Relaxed surfaces of TcV2Si2Co3 (Pn-3m)

Miller indices refer to the conventional cell with roughly a = 5.7 Å. A slab's termination, or an adsorbate's site, needn't be the most stable one. Unless it was free, the lattice is the bulk crystal's, which may come from another functional.

A (110) slab (18 Co, 12 Si, 6 Tc and 12 V atoms, net moment 12.8 μB), relaxed in r2SCAN with the first 16 atoms held:
48
Lattice="5.724 0 0 0 8.095 0 0 0 24.6788" pbc="T T F"
V 0 0 11.328
Si 2.862 0 11.328
Co 1.431 2.024 11.328
Co 4.293 2.024 11.328
V 0 4.048 11.328
Si 2.862 4.048 11.328
Co 1.431 6.071 11.328
Co 4.293 6.071 11.328
Co 1.431 0 13.351
Tc 4.293 0 13.351
Si 0 2.024 13.351
V 2.862 2.024 13.351
Tc 1.431 4.048 13.351
Co 4.293 4.048 13.351
Si 0 6.071 13.351
V 2.862 6.071 13.351
V 0 0 7.213
V 0 4.048 7.213
Si 2.945 0 7.29
Si 2.779 4.048 7.29
Co 1.422 2.039 7.412
Co 4.302 2.009 7.412
Co 1.422 6.056 7.412
Co 4.302 6.086 7.412
Tc 1.419 0 9.305
Co 4.297 0 9.344
Si 0 2.024 9.302
V 2.862 2.024 9.251
Co 1.427 4.048 9.344
Tc 4.305 4.048 9.305
Si 0 6.071 9.302
V 2.862 6.071 9.251
Co 1.441 2.044 15.35
Co 4.283 2.004 15.35
Co 1.441 6.051 15.35
Co 4.283 6.091 15.35
V 0.038 0 15.438
Si 2.827 0 15.383
Si 2.897 4.048 15.383
V 5.686 4.048 15.438
Co 4.259 0 17.241
Co 1.465 4.048 17.241
Tc 1.379 0 17.369
Si 0 2.024 17.395
V 2.862 2.024 17.397
Tc 4.345 4.048 17.369
Si 0 6.071 17.395
V 2.862 6.071 17.397

A (211) slab (30 Co, 20 Si, 10 Tc and 20 V atoms, net moment 29.4 μB), relaxed in r2SCAN with the first 32 atoms held:
80
Lattice="8.095 0 0 0 9.9143 0 0 0 25.0757" pbc="T T F"
Si 0 1.652 10.785
Si 4.048 1.652 10.785
Co 0 4.131 10.785
Tc 4.048 4.131 10.785
V 0 6.61 10.785
V 4.048 6.61 10.785
Co 0 9.088 10.785
Tc 4.048 9.088 10.785
V 2.024 0 11.954
V 6.071 0 11.954
Co 2.024 2.479 11.954
Co 6.071 2.479 11.954
Si 2.024 4.957 11.954
Si 6.071 4.957 11.954
Co 2.024 7.436 11.954
Co 6.071 7.436 11.954
Tc 0 0.826 13.122
Co 4.048 0.826 13.122
V 0 3.305 13.122
V 4.048 3.305 13.122
Tc 0 5.783 13.122
Co 4.048 5.783 13.122
Si 0 8.262 13.122
Si 4.048 8.262 13.122
Si 2.024 1.652 14.29
Si 6.071 1.652 14.29
Co 2.024 4.131 14.29
Co 6.071 4.131 14.29
V 2.024 6.61 14.29
V 6.071 6.61 14.29
Co 2.024 9.088 14.29
Co 6.071 9.088 14.29
V 2.081 6.485 7.337
V 6.014 6.485 7.337
Si 2.092 1.541 7.459
Si 6.003 1.541 7.459
Co 2.055 9.09 7.517
Co 6.04 9.09 7.517
Co 2.093 3.965 7.581
Co 6.002 3.965 7.581
V 4.048 0.002 8.301
Si 0 4.9 8.346
V 0 9.907 8.282
Tc 0 2.401 8.433
Si 4.048 4.976 8.398
Tc 0 7.321 8.374
Co 4.048 7.375 8.527
Co 4.048 2.37 8.551
V 2.02 3.299 9.604
V 6.075 3.299 9.604
Si 2.007 8.226 9.631
Si 6.088 8.226 9.631
Co 2.027 0.805 9.729
Co 6.068 0.805 9.729
Co 2.021 5.783 9.688
Co 6.074 5.783 9.688
Co 0 2.506 15.393
Tc 4.048 2.503 15.38
Si 4.048 4.971 15.434
Co 0 7.443 15.388
Tc 4.048 7.442 15.444
V 4.048 0.02 15.489
Si 0 4.946 15.484
V 0 9.903 15.561
Co 2.015 0.912 16.558
Co 6.08 0.912 16.558
Co 2.019 5.861 16.585
Co 6.076 5.861 16.585
Si 2 8.304 16.674
Si 6.095 8.304 16.674
V 2.017 3.335 16.766
V 6.078 3.335 16.766
Co 4.048 9.253 17.503
Co 4.048 4.131 17.567
Si 4.048 1.708 17.682
Si 0 1.76 17.668
V 0 6.733 17.709
V 4.048 6.69 17.734
Tc 0 4.175 17.76
Tc 0 9.224 17.763

A (321) slab (42 Co, 28 Si, 14 Tc and 28 V atoms, net moment 38 μB), relaxed in r2SCAN with the first 40 atoms held:
112
Lattice="9.9143 0 0 3.3048 12.3653 0 0 0 25.2687" pbc="T T F"
V 3.305 4.416 11.105
Co 5.783 4.416 11.105
Si 8.262 4.416 11.105
Co 10.741 4.416 11.105
Si 4.957 10.599 11.105
Co 7.436 10.599 11.105
V 9.914 10.599 11.105
Co 12.393 10.599 11.105
Si 1.652 2.208 11.869
Tc 4.131 2.208 11.869
V 6.61 2.208 11.869
Tc 9.088 2.208 11.869
V 3.305 8.391 11.869
Co 5.783 8.391 11.869
Si 8.262 8.391 11.869
Co 10.741 8.391 11.869
V 0 0 12.634
Co 2.479 0 12.634
Si 4.957 0 12.634
Co 7.436 0 12.634
Si 1.652 6.183 12.634
Co 4.131 6.183 12.634
V 6.61 6.183 12.634
Co 9.088 6.183 12.634
Co 2.479 3.975 13.399
Si 4.957 3.975 13.399
Co 7.436 3.975 13.399
V 9.914 3.975 13.399
Tc 4.131 10.157 13.399
V 6.61 10.157 13.399
Tc 9.088 10.157 13.399
Si 11.567 10.157 13.399
Co 0.826 1.766 14.164
V 3.305 1.766 14.164
Co 5.783 1.766 14.164
Si 8.262 1.766 14.164
Co 2.479 7.949 14.164
Si 4.957 7.949 14.164
Co 7.436 7.949 14.164
V 9.914 7.949 14.164
Si 4.853 9.081 7.449
V 9.78 9.188 7.351
Co 2.482 9.163 7.507
Co 7.265 9.103 7.594
V 3.253 7.005 8.019
V 6.508 0.929 8.113
Si 8.266 7.045 8.05
Si 1.569 0.932 8.242
Co 5.713 6.963 8.21
Co 10.668 7.067 8.224
Co 9.117 0.883 8.297
Co 3.98 0.884 8.378
Si 8.2 11.046 8.709
Tc 10.639 11.047 8.744
V 3.301 11.059 8.656
Si 1.619 4.831 8.831
V 6.62 4.807 8.767
Tc 5.696 11.021 8.786
Co 4.137 4.894 8.967
Co 9.1 4.868 8.954
V 9.951 2.696 9.42
Si 4.978 2.704 9.496
Co 2.42 2.715 9.647
Co 7.432 2.666 9.605
V 6.58 8.811 9.572
Si 11.507 8.842 9.6
Co 4.077 8.788 9.679
Co 9.059 8.82 9.661
V 3.301 0.442 10.314
V 9.895 6.601 10.311
Co 0.804 0.431 10.441
Co 5.789 0.433 10.403
Si 8.231 0.428 10.351
Tc 2.467 6.628 10.367
Si 4.94 6.608 10.363
Tc 7.404 6.593 10.362
Si 8.268 5.738 14.904
Tc 10.736 5.733 14.917
Tc 5.799 5.753 14.855
Si 5.027 11.94 14.924
Co 7.489 11.899 14.901
Co 12.47 11.932 14.911
V 3.316 5.734 14.955
V 9.98 11.978 14.966
Co 4.207 3.535 15.604
Co 5.831 9.711 15.619
Co 10.762 9.711 15.609
Si 1.656 3.506 15.735
Co 9.102 3.514 15.682
Si 8.278 9.687 15.7
V 6.588 3.522 15.842
V 3.307 9.676 15.771
Tc 2.567 1.346 16.4
Si 5.003 1.327 16.438
Co 4.231 7.508 16.384
Co 9.151 7.509 16.418
Tc 7.455 1.29 16.451
V 9.955 1.327 16.464
Si 11.617 7.518 16.508
V 6.632 7.467 16.611
Co 2.624 5.334 16.941
Co 7.424 5.331 17.005
Si 4.995 5.305 17.112
Co 9.222 11.444 17.06
Co 4.195 11.481 17.055
V 9.98 5.309 17.179
V 6.701 11.438 17.185
Si 11.668 11.469 17.192
Si 5.072 9.308 17.847
Tc 2.627 9.314 17.92
Tc 7.495 9.287 17.933
V 10.04 9.25 17.88

A (111) slab (24 Co, 16 Si, 8 Tc and 16 V atoms, net moment 20.9 μB), relaxed in r2SCAN with the first 20 atoms held:
64
Lattice="8.095 0 0 4.0475 7.0105 0 0 0 27.7791" pbc="T T F"
V 4.048 2.337 12.237
V 8.095 2.337 12.237
V 6.071 5.842 12.237
V 10.119 5.842 12.237
Tc 0 0 13.063
Co 4.048 0 13.063
Co 2.024 3.505 13.063
Co 6.071 3.505 13.063
Si 2.024 1.168 13.89
Si 6.071 1.168 13.89
Si 4.048 4.674 13.89
Si 8.095 4.674 13.89
Tc 4.048 2.337 14.716
Co 8.095 2.337 14.716
Co 6.071 5.842 14.716
Co 10.119 5.842 14.716
V 0 0 15.542
V 4.048 0 15.542
V 2.024 3.505 15.542
V 6.071 3.505 15.542
Si 4.117 2.297 7.504
Si 6.212 5.761 7.535
Tc 4.121 6.968 8.086
Co 2.142 3.437 8.333
Co 4.003 0.033 8.384
Co 6.02 3.528 8.384
V 2.004 1.159 8.796
V 4.046 4.696 8.796
V 8.127 4.655 8.836
V 6.031 1.192 8.911
Co 8.07 2.337 9.743
Co 10.106 5.864 9.743
Tc 4.052 2.334 9.906
Co 6.075 5.84 9.873
Si 8.089 0.003 10.515
Si 6.082 3.499 10.639
Si 10.105 3.513 10.599
Si 8.106 7.004 10.639
Co 1.997 1.158 11.418
Co 6.099 1.153 11.432
Co 4.043 4.702 11.418
Tc 8.101 4.67 11.404
Co 2.039 1.183 16.363
Co 6.053 1.179 16.373
Co 4.043 4.653 16.363
Tc 8.103 4.669 16.369
Si 6.046 5.856 17.109
Si 4.041 2.34 17.232
Si 8.11 2.316 17.154
Si 10.144 5.84 17.154
Co 4.026 0.005 17.873
Co 6.056 3.521 17.873
Co 2.047 3.492 18.008
Tc 4.064 7.001 18.055
V 2.01 1.16 18.875
V 4.048 4.689 18.875
V 6.047 1.183 18.969
V 8.119 4.66 18.968
Co 7.99 2.412 19.423
Co 6.159 5.791 19.351
Co 10.001 5.896 19.423
Tc 4.083 2.316 19.653
Si 6.096 3.603 20.224
Si 8.023 6.94 20.224
